Relaxed point defects in W5S20Na4 (P1)

Each is one defect in a periodic cell, named by the atoms that it adds and removes. Nearby atoms may have rearranged, and its site needn't be the most stable one. Unless it was free, the lattice is the bulk crystal's, which may come from another functional.

One interstitial S atom (Na12S61W15, charge +1, atomic moments summing to 0.6 μB), loosely relaxed in r2SCAN+rVV10:
88
Lattice="-10.1413 -5.1679 0.0003 4.7756 -10.3358 0.0024 -0.9296 1.8389 15.6481" pbc="T T T"
W -3.05 -13.365 0.006
W -6.035 -12.329 0.008
W -0.666 -11.297 0.002
W -3.644 -10.262 0.016
W 4.707 -10.263 0.006
W 1.725 -9.224 0.005
W -1.263 -8.188 0.017
W -4.244 -7.157 0.004
W -1.858 -5.094 0.002
W -4.841 -4.063 0.003
W 0.527 -3.025 0.002
W -2.454 -1.99 0.001
S -6.638 -4.418 1.547
S -4.842 -13.708 1.574
S -2.448 -11.647 1.573
S -5.444 -10.601 1.579
S 2.914 -10.603 1.574
S -0.067 -9.576 1.563
S -3.058 -8.533 1.58
S -6.032 -7.5 1.56
S 2.316 -7.5 1.57
S -9.013 -6.472 1.566
S -0.66 -6.465 1.575
S -3.647 -5.436 1.574
S 1.719 -4.411 1.555
S -1.265 -3.37 1.568
S -4.242 -2.336 1.57
S -7.647 -8.105 4.536
S -5.853 -3.921 4.541
Na -3.575 -1.428 4.616
Na -5.666 -10.33 4.675
S 0.723 -8.792 4.672
S 0.497 -3.34 4.714
S -1.371 -8.686 4.784
S -7.843 -3.496 4.765
S -3.212 -11.747 4.858
S -0.393 -1.459 4.861
S -1.939 -6.749 4.966
S -4.803 -3.324 6.212
S -6.642 -8.269 6.332
S 1.535 -8.767 6.567
S -3.967 -11.346 6.747
Na -4.977 -5.995 6.704
S -0.674 -1.035 6.83
S -2.228 -6.393 6.981
S 1.395 -10.644 7.328
Na -5.144 -13.843 7.388
Na -1.691 -3.681 7.512
Na -3.133 -8.881 7.804
Na -1.514 -12.214 8.172
Na -8.363 -7.016 8.313
Na 0.02 -7.019 8.663
S -7.689 -4.338 8.835
Na -6.774 -10.089 8.854
S 0.656 -4.3 8.946
S 2.976 -7.628 9.048
S -5.387 -7.68 9.1
S -3.765 -3.047 9.241
S -0.884 -9.626 9.267
Na 1.749 -9.914 10.097
Na -5.438 -4.915 10.375
S -0.873 -1.857 10.624
S -4.303 -12.357 10.799
S -8.334 -3.952 10.767
S 0.333 -3.502 10.832
S -6.346 -12.443 10.924
S -2.524 -7.176 10.896
S -2.874 -2.308 10.95
S -4.568 -7.511 10.996
S -1.565 -8.975 11.109
S -5.768 -11.866 14.097
S -0.398 -10.835 14.086
S -3.389 -9.8 14.089
S -6.362 -8.769 14.091
S 1.987 -8.765 14.082
S -0.999 -7.724 14.102
S -3.976 -6.702 14.106
S -6.956 -5.67 14.072
S 1.393 -5.667 14.078
S -9.954 -4.633 14.073
S -1.599 -4.637 14.08
S -4.577 -3.6 14.079
S -7.558 -2.563 14.079
S 0.79 -2.562 14.081
S -2.189 -1.529 14.09
W -7.561 -7.386 15.646
W -8.159 -4.294 15.635
W 0.193 -4.291 15.642

One interstitial S atom (Na12S61W15, charge -1, atomic moments summing to 0.6 μB), loosely relaxed in r2SCAN+rVV10:
88
Lattice="-10.1413 -5.1679 0.0003 4.7756 -10.3358 0.0024 -0.9296 1.8389 15.6481" pbc="T T T"
S -4.68 -13.881 1.475
S -2.298 -11.819 1.471
S -5.279 -10.788 1.477
S 3.074 -10.778 1.49
S 0.089 -9.756 1.485
S -2.899 -8.72 1.483
S -5.869 -7.68 1.478
S 2.484 -7.685 1.477
S -8.856 -6.636 1.494
S -0.509 -6.645 1.481
S -3.498 -5.61 1.478
S -6.474 -4.577 1.472
S 1.886 -4.594 1.498
S -1.111 -3.549 1.503
S -4.094 -2.514 1.47
S -7.473 -8.045 4.49
S 0.651 -7.618 4.489
S -5.691 -2.794 4.601
S -1.355 -7.936 4.725
S -2.931 -13.51 4.804
S -3.999 -11.751 4.817
S 0.64 -3.088 4.827
S -0.265 -1.248 4.988
S -2.317 -6.145 5.089
Na -6.994 -10.493 6.047
S -6.436 -7.728 6.255
S 1.633 -7.644 6.315
S -4.798 -2.416 6.429
Na -5.206 -5.211 6.458
S -4.412 -11.283 6.802
Na 1.448 -10.387 7.047
S -0.597 -0.882 7.006
S -2.613 -6.006 7.141
Na -3.606 -8.632 7.292
Na -1.66 -3.421 7.54
Na -5.039 -13.824 7.699
Na -8.233 -6.937 8.249
Na -2.095 -11.971 8.313
Na -0.101 -6.871 8.403
S -7.183 -4.368 8.573
S -1.215 -9.414 8.739
S 0.85 -4.281 8.752
S 2.624 -8.422 9.142
S -5.575 -7.976 9.229
S -3.658 -2.413 9.303
Na -6.579 -10.523 9.986
Na -5.014 -4.571 10.313
S -4.057 -11.861 10.529
S -7.94 -4.729 10.482
Na 0.875 -10.056 10.599
S -1.931 -9.134 10.661
S 1.852 -7.452 10.744
S 0.494 -3.683 10.701
S -9.52 -3.405 10.732
S -0.532 -1.897 10.703
S -2.611 -7.184 10.754
S -4.679 -7.324 10.95
S -2.561 -2.215 11.045
S -5.616 -12.053 13.983
S -3.229 -9.976 13.983
S 2.147 -8.952 14.001
S -6.213 -8.944 13.988
S -0.838 -7.904 13.994
S -3.817 -6.873 14.013
S -6.807 -5.847 13.995
S 1.541 -5.844 13.992
S -9.792 -4.825 14.007
S -1.437 -4.808 13.996
S -4.416 -3.778 13.988
S -7.409 -2.748 13.982
S 0.944 -2.737 14.012
S -2.013 -1.703 14.036
S -5.009 -0.672 13.986
W -3.824 -11.7 15.55
W -5.617 -2.397 15.55
W -6.804 -10.67 15.553
W -1.438 -9.63 15.554
W -4.421 -8.602 15.557
W -7.402 -7.568 15.566
W 0.95 -7.568 15.563
W -2.031 -6.531 15.571
W -5.016 -5.498 15.562
W -8 -4.466 15.563
W 0.353 -4.467 15.567
W -10.982 -3.434 15.562
W -2.63 -3.432 15.568
W -0.238 -1.365 15.595
W -3.224 -0.329 15.573

Na in place of one W atom (Na13S60W14, charge -1, atomic moments summing to 1.7 μB), loosely relaxed in r2SCAN+rVV10:
87
Lattice="-10.1413 -5.1679 0.0003 4.7756 -10.3358 0.0024 -0.9296 1.8389 15.6481" pbc="T T T"
W -3.055 -13.492 0.014
W -5.974 -12.373 0.002
W -3.554 -10.384 0.004
W 4.749 -10.318 0.006
W 1.806 -9.258 0.001
W -1.162 -8.269 0.008
W -4.095 -7.305 0
W -1.765 -5.257 0.002
Na -4.775 -4.154 0
W 0.547 -3.12 0.008
W -2.391 -1.969 0.003
S -2.343 -11.765 1.548
S -5.949 -7.543 1.53
S -1.265 -3.461 1.549
S -4.827 -13.759 1.586
S -5.362 -10.661 1.574
S 2.994 -10.618 1.586
S 0.025 -9.6 1.577
S -2.947 -8.686 1.579
S 2.402 -7.546 1.572
S -9.027 -6.578 1.577
S -0.543 -6.559 1.578
S -3.473 -5.664 1.603
S -6.742 -4.541 1.598
S 1.791 -4.467 1.565
S -4.115 -2.25 1.596
S -7.534 -8.167 4.529
S 0.824 -8.162 4.544
S -5.784 -2.971 4.523
S -3.024 -13.569 4.847
S 0.587 -3.262 4.836
S -3.917 -11.714 4.948
S -1.196 -8.441 4.852
S -2.115 -6.6 4.916
S -0.309 -1.408 4.906
Na 1.587 -10.684 5.647
Na -4.965 -5.491 5.602
Na -6.756 -10.658 5.67
S -6.511 -7.76 6.29
S 1.844 -7.767 6.308
S -4.745 -2.608 6.287
S -4.347 -11.343 6.949
S -2.548 -6.183 6.907
S -0.757 -1.016 6.897
Na -1.73 -3.58 7.447
Na -5.312 -13.919 7.478
Na -3.519 -8.738 7.465
Na -1.868 -12.268 8.264
Na -8.425 -7.079 8.258
Na -0.079 -7.087 8.258
S -1.129 -9.612 8.827
S 0.668 -4.439 8.813
S -7.71 -4.436 8.871
S -5.542 -8.076 9.274
S 2.797 -8.099 9.277
S -3.742 -2.924 9.266
Na -6.947 -10.438 9.631
Na 1.375 -10.438 9.721
Na -5.186 -5.254 9.715
S -4.388 -12.391 10.736
S -2.572 -7.257 10.74
S -0.777 -2.102 10.739
S -1.476 -8.989 10.781
S -8.047 -3.771 10.816
S 0.325 -3.833 10.772
S -6.387 -12.816 11.068
S -4.575 -7.673 11.069
S -2.776 -2.521 11.063
S -4.401 -3.831 14.044
S -5.745 -11.92 14.091
S -0.273 -10.752 14.053
S -3.274 -9.933 14.109
S -6.288 -8.826 14.078
S 2.067 -8.784 14.071
S -0.905 -7.755 14.073
S -3.868 -6.848 14.093
S -6.883 -5.708 14.105
S 1.47 -5.713 14.067
S -9.962 -4.743 14.074
S -1.477 -4.726 14.07
S -7.675 -2.694 14.057
S 0.859 -2.619 14.081
S -2.187 -1.621 14.122
W -1.462 -9.463 15.647
W -7.487 -7.449 15.647
W -8.201 -4.374 15.645
W 0.287 -4.35 15.644

Na in place of one W atom (Na13S60W14, charge -2, atomic moments summing to 0.8 μB), loosely relaxed in r2SCAN+rVV10:
87
Lattice="-10.1413 -5.1679 0.0003 4.7756 -10.3358 0.0024 -0.9296 1.8389 15.6481" pbc="T T T"
W -3.04 -13.463 0.013
W -5.976 -12.376 0.002
W -0.556 -11.32 0.002
W -3.558 -10.38 0.005
W 4.742 -10.321 0.006
W -6.559 -9.283 0
W 1.804 -9.266 0.002
W -1.157 -8.276 0.008
W -4.081 -7.305 0.001
W -1.755 -5.243 0.003
W 0.546 -3.119 0.008
W -2.394 -1.978 0.003
S -5.945 -7.532 1.524
S -4.821 -13.759 1.579
S -2.359 -11.755 1.559
S -5.367 -10.659 1.574
S 2.991 -10.623 1.59
S 0.023 -9.613 1.578
S -2.943 -8.688 1.58
S 2.401 -7.552 1.572
S -9.036 -6.577 1.579
S -0.545 -6.562 1.576
S -3.469 -5.672 1.607
S -6.737 -4.545 1.593
S 1.791 -4.467 1.565
S -1.259 -3.464 1.553
S -4.121 -2.272 1.584
S -7.537 -8.167 4.526
S 0.819 -8.161 4.542
S -5.79 -2.969 4.516
S 0.588 -3.264 4.844
S -3.026 -13.567 4.852
S -1.198 -8.441 4.861
S -2.116 -6.601 4.916
S -0.307 -1.41 4.907
S -3.917 -11.712 4.951
Na -4.953 -5.499 5.537
Na -6.751 -10.667 5.631
Na 1.595 -10.697 5.583
S -6.506 -7.757 6.287
S 1.847 -7.766 6.308
S -4.745 -2.606 6.281
S -2.552 -6.179 6.91
S -0.761 -1.013 6.899
S -4.35 -11.34 6.955
Na -1.734 -3.576 7.448
Na -5.315 -13.916 7.488
Na -3.52 -8.735 7.47
Na -1.865 -12.273 8.261
Na -8.422 -7.081 8.254
Na -0.077 -7.094 8.252
S -1.127 -9.616 8.825
S 0.669 -4.443 8.804
S -7.712 -4.436 8.877
S -5.542 -8.073 9.278
S 2.797 -8.098 9.286
S -3.741 -2.921 9.27
Na -6.951 -10.43 9.671
Na -5.193 -5.242 9.749
Na 1.369 -10.43 9.772
S -4.387 -12.377 10.728
S -2.569 -7.25 10.728
S -0.772 -2.099 10.729
S -1.472 -8.98 10.78
S -8.043 -3.753 10.825
S 0.33 -3.828 10.766
S -6.38 -12.807 11.077
S -4.567 -7.665 11.074
S -2.766 -2.521 11.069
S -4.398 -3.84 14.042
S -5.739 -11.92 14.098
S -0.277 -10.772 14.067
S -3.289 -9.923 14.099
S -6.294 -8.823 14.079
S 2.063 -8.789 14.068
S -0.907 -7.769 14.075
S -3.863 -6.851 14.093
S -6.88 -5.696 14.113
S 1.468 -5.718 14.068
S -9.969 -4.743 14.073
S -1.477 -4.728 14.073
S -7.671 -2.699 14.061
S 0.86 -2.619 14.083
S -2.181 -1.623 14.119
W -8.215 -4.359 15.647
W 0.286 -4.355 15.645
Na -5.703 -2.328 15.647

Na in place of one S atom (Na13S59W15, charge +1), relaxed in r2SCAN+rVV10:
87
Lattice="-10.1413 -5.1679 0.0003 4.7756 -10.3358 0.0024 -0.9296 1.8389 15.6481" pbc="T T T"
W -3.106 -13.447 0.108
W -6.086 -12.411 0.089
W -0.722 -11.382 0.095
W -3.705 -10.347 0.095
W 4.65 -10.346 0.093
W -6.692 -9.314 0.096
W 1.661 -9.31 0.084
W -1.32 -8.278 0.086
W -4.301 -7.247 0.083
W -7.288 -6.213 0.09
W 1.063 -6.212 0.079
W -1.918 -5.18 0.074
W -4.899 -4.144 0.091
W 0.467 -3.108 0.089
W -2.517 -2.081 0.094
S 2.267 -7.586 1.643
S -0.73 -6.551 1.634
S -3.706 -5.524 1.644
S 1.651 -4.497 1.65
S -1.322 -3.466 1.649
S -4.903 -13.79 1.666
S -2.51 -11.722 1.664
S -5.497 -10.69 1.662
S 2.853 -10.683 1.656
S -0.128 -9.654 1.657
S -3.108 -8.621 1.655
S -6.085 -7.587 1.658
S -9.076 -6.555 1.654
S -6.684 -4.497 1.664
S -4.305 -2.423 1.664
Na 2.542 -9.2 4.382
S 0.56 -7.169 4.542
S -7.913 -8.317 4.648
Na -5.514 -6.044 4.574
S -0.953 -1.975 4.682
S -3.076 -13.602 4.928
S -2.608 -6.185 4.916
S -1.359 -7.82 4.969
S -3.463 -11.601 5.058
S 0.272 -3.576 5.128
Na -6.321 -10.524 5.542
Na -3.505 -2.712 5.718
S -6.05 -3.671 5.88
S 1.803 -7.176 6.193
S -6.732 -7.866 6.28
S -1.339 -0.723 6.299
S -2.806 -5.305 6.769
S -4.078 -11.224 7.018
Na -4.808 -14.109 7.28
Na -3.004 -8.613 7.41
Na -0.987 -3.414 7.774
Na -1.743 -12.389 8.421
Na 0.439 -7.255 8.682
Na -4.877 -5.482 8.728
S -0.835 -9.696 8.81
S 3.124 -8.253 8.925
Na -7.806 -7.349 8.892
Na -2.979 -0.306 8.9
S -7.535 -4.615 8.99
S -3.541 -3.034 8.95
S -5.147 -8.242 9.113
S 1.045 -4.603 9.153
Na -6.366 -10.735 9.29
S -2.277 -7.26 10.61
S -0.696 -2.095 10.605
S -1.122 -8.963 10.739
S -2.728 -2.511 10.789
S -6.408 -13.204 10.905
S -4.273 -7.656 10.905
S -4.38 -12.842 10.977
S -8.109 -4.26 10.959
S 0.514 -3.727 10.961
S -5.822 -11.951 14.184
S -3.442 -9.892 14.178
S 1.927 -8.855 14.176
S -6.424 -8.848 14.173
S -1.057 -7.824 14.172
S -4.037 -6.789 14.174
S -7.025 -5.756 14.174
S 1.336 -5.752 14.164
S -10.006 -4.715 14.169
S -1.655 -4.72 14.154
S -4.643 -3.683 14.161
S -7.618 -2.647 14.184
S 0.732 -2.644 14.173
S -2.251 -1.61 14.167
S -5.233 -0.583 14.174

Na in place of one S atom (Na13S59W15, charge +3), loosely relaxed in r2SCAN+rVV10:
87
Lattice="-10.1413 -5.1679 0.0003 4.7756 -10.3358 0.0024 -0.9296 1.8389 15.6481" pbc="T T T"
W -3.053 -13.511 0.024
W -6.036 -12.481 0.028
W -0.671 -11.45 0.034
W -3.653 -10.416 0.034
W -6.64 -9.388 0.029
W 1.713 -9.377 0.027
W -4.249 -7.313 0.026
W -7.24 -6.283 0.004
W 1.114 -6.276 0.03
W -1.868 -5.251 0.024
W -4.849 -4.211 0.018
W 0.521 -3.176 0.021
W -2.464 -2.152 0.02
W -0.073 -0.079 0.014
W -1.265 -8.343 0.052
S -4.845 -13.863 1.589
S -2.459 -11.797 1.598
S -5.444 -10.762 1.597
S 2.915 -10.764 1.582
S -0.069 -9.731 1.609
S -3.066 -8.692 1.605
S -6.051 -7.658 1.576
S 2.32 -7.653 1.59
S -9.02 -6.621 1.577
S -0.675 -6.611 1.597
S -3.661 -5.587 1.592
S -6.644 -4.564 1.561
S 1.706 -4.556 1.592
S -1.267 -3.529 1.581
S -4.25 -2.494 1.586
Na 2.308 -9.444 4.105
Na -5.376 -6.668 4.206
S 0.467 -7.33 4.616
S -5.567 -3.827 4.551
S -0.859 -2.213 4.661
S -7.847 -8.706 4.782
S -1.487 -7.907 4.963
S -2.632 -6.208 5.105
S 0.321 -3.769 5.308
S -7.088 -3.489 5.714
S -2.444 -11.772 5.94
Na -3.38 -2.855 5.901
S -1.359 -0.824 6.14
S -6.681 -7.931 6.315
S 1.647 -7.743 6.269
Na -6.78 -10.714 6.633
S -2.697 -5.476 7.037
S -3.968 -11.489 7.205
Na -5.232 -14.171 7.266
Na -3.379 -8.397 7.488
Na -1.143 -3.178 7.895
Na -0.133 -6.751 8.277
Na 1.528 -10.027 8.434
S -7.544 -4.421 8.598
Na -7.883 -7.21 8.742
S -1.109 -9.269 8.838
S 3.101 -7.627 8.923
S -3.824 -2.658 8.855
Na -4.762 -5.365 9.087
Na -1.723 -11.928 9.165
S 0.848 -4.361 9.317
S -5.382 -8.212 9.359
S -0.922 -1.756 10.486
Na -6.89 -10.343 10.614
S -7.686 -3.857 10.574
S -2.986 -1.82 10.565
S -6.179 -13.193 10.77
S -4.212 -12.612 10.812
S -1.256 -8.56 10.788
S -2.549 -6.975 10.773
S -0.128 -3.614 10.985
S -4.498 -7.557 11.127
S -5.774 -12.015 14.111
S -3.386 -9.947 14.108
S -6.37 -8.92 14.108
S 1.974 -8.919 14.107
S -1.01 -7.881 14.127
S -3.973 -6.849 14.138
S -6.966 -5.83 14.102
S 1.38 -5.816 14.108
S -9.958 -4.787 14.088
S -1.605 -4.795 14.115
S -4.585 -3.756 14.102
S -7.563 -2.715 14.097
S 0.784 -2.719 14.116
S -2.2 -1.69 14.106
S -5.185 -0.647 14.101

Na in place of one S atom (Na13S59W15, charge -1, atomic moments summing to 1.7 μB), relaxed in r2SCAN+rVV10:
87
Lattice="-10.1413 -5.1679 0.0003 4.7756 -10.3358 0.0024 -0.9296 1.8389 15.6481" pbc="T T T"
W -6.549 -9.309 0.034
W -7.141 -6.204 0.04
W 1.203 -6.214 0.049
W -2.951 -13.44 0.081
W -5.951 -12.41 0.053
W -0.565 -11.404 0.141
W -3.553 -10.347 0.055
W 1.802 -9.323 0.081
W -1.173 -8.289 0.073
W -4.161 -7.23 0.055
W -1.787 -5.172 0.08
W -4.746 -4.118 0.136
W 0.597 -3.102 0.055
W -2.394 -2.082 0.131
W 0.006 -0.015 0.058
S -4.763 -13.789 1.624
S -5.357 -10.678 1.609
S -2.976 -8.621 1.622
S -5.951 -7.587 1.599
S 2.408 -7.577 1.622
S -8.93 -6.552 1.61
S -0.577 -6.559 1.629
S -6.566 -4.508 1.638
S 1.804 -4.486 1.603
S -2.392 -11.717 1.655
S 3.008 -10.677 1.661
S 0.019 -9.652 1.663
S -3.566 -5.536 1.662
S -1.168 -3.464 1.655
S -4.151 -2.42 1.696
Na 1.496 -11.35 4.152
S -5.831 -3.205 4.487
S -7.662 -8.07 4.587
S 0.893 -8.444 4.76
S -3.92 -11.835 4.885
S -7.836 -3.373 4.941
S 0.471 -3.152 4.919
S -1.139 -8.641 5.049
S -1.99 -6.761 4.962
S -0.442 -1.291 5.068
Na -4.878 -5.629 5.546
Na -6.834 -10.641 5.706
S -4.645 -2.621 6.092
S -6.584 -7.745 6.335
S 1.851 -7.795 6.471
S -4.355 -11.319 6.85
S -2.484 -6.193 6.906
S -0.751 -0.978 7.09
Na -3.504 -8.747 7.441
Na -1.721 -3.558 7.483
Na -5.333 -13.832 7.561
Na -1.809 -12.241 8.043
Na 1.605 -10.377 8.35
Na -8.414 -6.999 8.368
Na -0.072 -7.002 8.417
S -1.114 -9.604 8.726
S -7.664 -4.337 8.876
S 0.591 -4.301 9.005
S -3.84 -2.802 9.153
S -5.5 -8.049 9.283
S 2.807 -7.958 9.362
Na -5.118 -5.241 9.619
Na -7.007 -10.347 9.828
S -1.677 -9.437 10.698
S -0.993 -1.778 10.683
S -4.349 -12.281 10.762
S -7.924 -3.607 10.81
S -2.52 -7.553 10.893
S 0.21 -3.43 10.863
S -2.979 -2.299 10.974
S -6.326 -12.785 11.146
S -4.553 -7.715 11.103
Na -0.253 -10.796 12.947
S -6.273 -8.858 14.126
S 1.466 -5.769 14.141
S -6.873 -5.741 14.119
S -9.872 -4.708 14.126
S -1.526 -4.723 14.148
S 0.855 -2.644 14.131
S -5.67 -11.954 14.164
S -3.229 -9.909 14.155
S 2.014 -8.895 14.159
S -0.896 -7.891 14.17
S -3.883 -6.773 14.153
S -4.507 -3.611 14.156
S -7.42 -2.593 14.154
S -2.177 -1.598 14.165

Na in place of one S atom (Na13S59W15, charge +2, atomic moments summing to 0.6 μB), loosely relaxed in r2SCAN+rVV10:
87
Lattice="-10.1413 -5.1679 0.0003 4.7756 -10.3358 0.0024 -0.9296 1.8389 15.6481" pbc="T T T"
W -3.056 -13.518 0.024
W -6.037 -12.485 0.031
W -0.671 -11.455 0.03
W -3.653 -10.421 0.034
W -6.64 -9.391 0.036
W 1.712 -9.383 0.028
W -1.268 -8.349 0.049
W -4.25 -7.317 0.028
W -7.24 -6.286 0.006
W 1.112 -6.282 0.034
W -1.868 -5.253 0.026
W -4.849 -4.217 0.021
W 0.521 -3.18 0.028
W -2.464 -2.155 0.02
W -0.073 -0.083 0.019
S -4.843 -13.866 1.594
S -2.459 -11.802 1.598
S -5.442 -10.766 1.602
S 2.913 -10.767 1.586
S -0.073 -9.738 1.606
S -3.066 -8.698 1.605
S -6.048 -7.658 1.585
S 2.318 -7.66 1.594
S -9.019 -6.624 1.584
S -0.679 -6.618 1.597
S -3.662 -5.591 1.595
S -6.649 -4.572 1.567
S 1.705 -4.561 1.597
S -1.27 -3.531 1.587
S -4.248 -2.496 1.584
Na 2.378 -9.449 4.159
Na -5.448 -6.567 4.26
S -5.463 -3.746 4.508
S 0.415 -7.379 4.585
S -0.863 -2.193 4.702
S -7.861 -8.714 4.78
S -1.545 -7.924 4.936
S -2.658 -6.203 5.114
S 0.305 -3.777 5.308
S -7.083 -3.418 5.576
S -2.481 -11.683 5.713
Na -3.389 -2.817 5.979
S -1.276 -0.802 6.201
S -6.697 -7.957 6.322
S 1.587 -7.751 6.25
Na -6.774 -10.761 6.555
S -3.99 -11.42 7.028
S -2.676 -5.508 7.059
Na -5.047 -14.145 7.397
Na -3.377 -8.504 7.487
Na -1.14 -3.206 7.928
Na -0.143 -6.791 8.323
Na 1.572 -10.01 8.446
Na -7.928 -7.171 8.748
S -7.472 -4.427 8.772
S -1.097 -9.341 8.855
S 3.132 -7.617 8.892
S -3.804 -2.633 8.856
Na -1.845 -12.036 8.985
Na -4.77 -5.337 9.09
S -5.382 -8.171 9.329
S 0.854 -4.37 9.324
Na -6.838 -10.296 10.5
S -2.953 -1.765 10.541
S -0.886 -1.725 10.475
S -6.236 -13.061 10.804
S -1.272 -8.636 10.805
S -2.52 -7.013 10.772
S -7.856 -3.982 10.77
S -4.218 -12.618 10.867
S -0.093 -3.576 10.994
S -4.496 -7.526 11.101
S -5.777 -12.02 14.113
S -3.389 -9.953 14.106
S -6.373 -8.924 14.111
S 1.975 -8.922 14.108
S -1.009 -7.885 14.123
S -3.976 -6.854 14.135
S -6.966 -5.836 14.105
S 1.379 -5.82 14.111
S -9.96 -4.793 14.092
S -1.605 -4.797 14.115
S -4.586 -3.76 14.103
S -7.564 -2.72 14.099
S 0.785 -2.721 14.123
S -2.197 -1.694 14.108
S -5.184 -0.654 14.099

W in place of one Na atom (Na11S60W16, charge +1), loosely relaxed in r2SCAN+rVV10:
87
Lattice="-10.1413 -5.1679 0.0003 4.7756 -10.3358 0.0024 -0.9296 1.8389 15.6481" pbc="T T T"
W -5.721 -12.554 0.045
W -0.355 -11.52 0.042
W -3.34 -10.488 0.039
W -6.319 -9.456 0.038
W 2.035 -9.453 0.043
W -0.948 -8.42 0.047
W -3.932 -7.387 0.041
W -6.917 -6.354 0.043
W 1.438 -6.355 0.032
W -1.547 -5.32 0.036
W -4.531 -4.287 0.041
W 0.84 -3.253 0.045
W -2.144 -2.218 0.043
W -2.732 -13.59 0.05
W -9.898 -5.322 0.051
S -4.526 -13.928 1.615
S -2.149 -11.858 1.599
S -5.127 -10.83 1.611
S 3.225 -10.829 1.617
S 0.246 -9.8 1.613
S -2.742 -8.766 1.611
S -5.716 -7.733 1.601
S 2.63 -7.727 1.607
S -8.705 -6.699 1.611
S -0.349 -6.694 1.602
S -3.337 -5.664 1.602
S -6.314 -4.636 1.61
S 2.034 -4.638 1.603
S -0.954 -3.602 1.608
S -3.937 -2.562 1.612
Na -2.978 -1.23 4.313
S -7.479 -7.765 4.502
S 0.752 -3.303 4.602
S -1.86 -6.614 4.722
S -1.707 -12.661 4.777
S -7.569 -3.989 4.831
S -0.984 -8.452 5.035
S 1.076 -8.352 5.033
S -5.334 -13.814 5.418
S -0.435 -1.818 5.422
S -5.195 -11.886 6.037
Na -7.703 -10.383 6.059
S -5.02 -2.282 6.262
S -6.664 -7.794 6.424
S -2.666 -5.896 6.49
Na -5.474 -5.115 6.54
S 1.693 -7.821 7.01
Na -4.057 -8.151 7.237
Na -1.811 -3.337 7.297
Na -2.66 -11.817 7.488
W 3.914 -8.562 7.565
Na -8.921 -6.668 7.707
S -1.431 -0.259 8.057
Na 0.616 -10.499 8.295
Na -0.693 -6.717 8.29
S -8.642 -3.825 8.277
S -1.853 -9.322 8.427
S 0.628 -4.23 8.406
S -6.811 -12.013 9.172
S -5.733 -6.903 9.226
S -3.805 -2.807 9.211
Na -7.099 -9.264 9.848
S -8.313 -3.737 10.326
S 0.151 -4.284 10.437
S -2.07 -9.084 10.485
Na -5.457 -4.429 10.673
S -3.928 -12.105 10.809
S -2.655 -7.148 10.776
S -0.765 -2.45 10.807
S -4.71 -7.108 11.034
S -2.776 -2.653 11.013
S -5.954 -12.133 11.072
S -3.072 -10.028 14.121
S -6.058 -8.998 14.119
S 2.302 -8.993 14.129
S -0.685 -7.959 14.125
S -3.665 -6.926 14.138
S -6.654 -5.89 14.119
S 1.705 -5.897 14.119
S -9.639 -4.857 14.124
S -1.284 -4.863 14.116
S -4.271 -3.827 14.119
S -7.247 -2.796 14.124
S 1.102 -2.79 14.118
S -1.88 -1.752 14.133
S -4.862 -0.723 14.124
S -5.448 -12.099 14.152

W in place of one Na atom (Na11S60W16, charge +3), loosely relaxed in r2SCAN+rVV10:
87
Lattice="-10.1413 -5.1679 0.0003 4.7756 -10.3358 0.0024 -0.9296 1.8389 15.6481" pbc="T T T"
S -5.322 -10.807 1.55
S 3.032 -10.811 1.535
S 0.061 -9.777 1.54
S -5.926 -7.709 1.548
S 2.434 -7.706 1.533
S -8.909 -6.682 1.525
S -0.537 -6.674 1.536
S -6.522 -4.629 1.543
S 1.829 -4.61 1.537
S -1.144 -3.577 1.537
S -4.129 -2.545 1.542
S -4.722 -13.914 1.56
S -2.335 -11.833 1.554
S -2.931 -8.744 1.557
S -3.531 -5.645 1.556
Na 1.25 -11.248 3.941
S -7.919 -7.465 4.543
S -6.22 -3.267 4.593
S -1.584 -6.896 4.74
S 1.451 -8.392 4.86
S 0.236 -2.493 4.959
S -0.573 -8.649 5.11
S -0.793 -0.698 5.055
Na -4.749 -5.615 5.156
S -4.531 -12.719 5.617
S -7.793 -3.875 5.699
S -4.757 -2.542 5.848
S -6.731 -7.333 6.23
S -2.398 -6.228 6.534
S 2.218 -7.556 6.647
Na -1.656 -3.571 7.001
S -0.645 -0.2 7.161
S -4.414 -11.568 7.36
Na -6.941 -9.928 7.391
Na -3.477 -8.594 7.506
W -5.891 -13.439 7.675
Na -1.541 -12.333 8.175
Na -0.182 -6.919 8.173
Na -8.468 -6.81 8.317
S -1.047 -9.591 8.547
S 0.64 -4.252 8.492
Na 1.629 -10.418 8.89
S -3.609 -2.87 8.885
S -9.117 -4.071 9.057
S -5.615 -7.868 9.23
S 2.779 -7.512 9.312
Na -4.31 -5.278 10.002
S 0.128 -4.061 10.492
S -4.557 -11.524 10.625
S -1.511 -9.436 10.566
S -8.28 -2.938 10.625
S -0.794 -2.215 10.688
S -2.518 -7.667 10.813
S -2.818 -2.482 10.789
S -4.564 -7.895 11.034
S -6.454 -12.098 11.146
Na -7.317 -9.247 11.413
S 1.514 -5.87 14.05
S -9.835 -4.835 14.043
S 0.913 -2.771 14.049
S -5.633 -12.068 14.095
S -3.265 -10.005 14.065
S -6.247 -8.972 14.078
S 2.105 -8.976 14.051
S -0.88 -7.94 14.061
S -3.859 -6.898 14.082
S -6.843 -5.873 14.059
S -1.484 -4.841 14.052
S -4.468 -3.81 14.066
S -7.444 -2.765 14.067
S -2.085 -1.743 14.057
S -5.064 -0.711 14.06
W -3.854 -11.724 15.646
W -6.844 -10.697 15.637
W -1.478 -9.662 15.626
W -4.453 -8.625 15.634
W -7.448 -7.589 15.632
W 0.914 -7.593 15.614
W -2.071 -6.558 15.632
W -5.059 -5.528 15.638
W -8.046 -4.498 15.617
W 0.313 -4.492 15.613
W -2.673 -3.462 15.626
W -5.658 -2.433 15.634
W -0.29 -1.394 15.611
W -3.27 -0.363 15.617
W -0.881 1.705 15.622
